Relaxed crystal structures

GaAl4N5 (R3m), relaxed in r2SCAN:
{"group": "R3m", "cell": {"a": 3.108, "c": 38.076}, "sites": [["Ga", "3a", 0, 0, 0], ["N", "3a", 0, 0, 0.0514], ["Al", "3a", 0, 0, 0.1996], ["N", "3a", 0, 0, 0.2494], ["Al", "3a", 0, 0, 0.4007], ["N", "3a", 0, 0, 0.4504], ["Al", "3a", 0, 0, 0.599], ["N", "3a", 0, 0, 0.6484], ["Al", "3a", 0, 0, 0.8002], ["N", "3a", 0, 0, 0.8499]]}

GaAl2Si2C2N3 (Imm2), relaxed in r2SCAN:
{"group": "Imm2", "cell": {"a": 3.099, "b": 15.494, "c": 4.404}, "sites": [["Ga", "2a", 0, 0, 0], ["N", "2b", 0, 0.5, 0.7638], ["Al", "4d", 0, 0.6029, -0.0109], ["N", "4d", 0, 0.1038, 0.7439], ["Si", "4d", 0, 0.2015, -0.0291], ["C", "4d", 0, 0.7031, 0.7086]]}

GaAl4N5 (P3m1), relaxed in r2SCAN:
{"group": "P3m1", "cell": {"a": 3.122, "c": 25.116}, "sites": [["Ga", "1b", "1/3", "2/3", 0], ["N", "1b", "1/3", "2/3", 0.078], ["Ga", "1c", "2/3", "1/3", 0.1041], ["N", "1c", "2/3", "1/3", 0.1825], ["Al", "1b", "1/3", "2/3", 0.2055], ["N", "1b", "1/3", "2/3", 0.2811], ["Al", "1c", "2/3", "1/3", 0.3045], ["N", "1c", "2/3", "1/3", 0.38], ["Al", "1b", "1/3", "2/3", 0.4034], ["N", "1b", "1/3", "2/3", 0.479], ["Al", "1c", "2/3", "1/3", 0.5024], ["N", "1c", "2/3", "1/3", 0.5779], ["Al", "1b", "1/3", "2/3", 0.6013], ["N", "1b", "1/3", "2/3", 0.6769], ["Al", "1c", "2/3", "1/3", 0.7003], ["N", "1c", "2/3", "1/3", 0.7758], ["Al", "1b", "1/3", "2/3", 0.7992], ["N", "1b", "1/3", "2/3", 0.8748], ["Al", "1c", "2/3", "1/3", 0.8981], ["N", "1c", "2/3", "1/3", 0.9736]]}

GaAl3N4 (R3m), relaxed in r2SCAN:
{"group": "R3m", "cell": {"a": 3.113, "c": 30.506}, "sites": [["Ga", "3a", 0, 0, 0], ["N", "3a", 0, 0, 0.0641], ["Al", "3a", 0, 0, 0.2489], ["N", "3a", 0, 0, 0.3106], ["Al", "3a", 0, 0, 0.4999], ["N", "3a", 0, 0, 0.562], ["Al", "3a", 0, 0, 0.7507], ["N", "3a", 0, 0, 0.8128]]}

GaAl4N5 (Imm2), relaxed in r2SCAN:
{"group": "Imm2", "cell": {"a": 3.109, "b": 15.544, "c": 4.393}, "sites": [["Ga", "2a", 0, 0, 0], ["N", "2b", 0, 0.5, 0.7645], ["Al", "4d", 0, 0.6012, 0.0004], ["N", "4d", 0, 0.1029, 0.7452], ["Al", "4d", 0, 0.2008, 0.0004], ["N", "4d", 0, 0.7001, 0.7483]]}
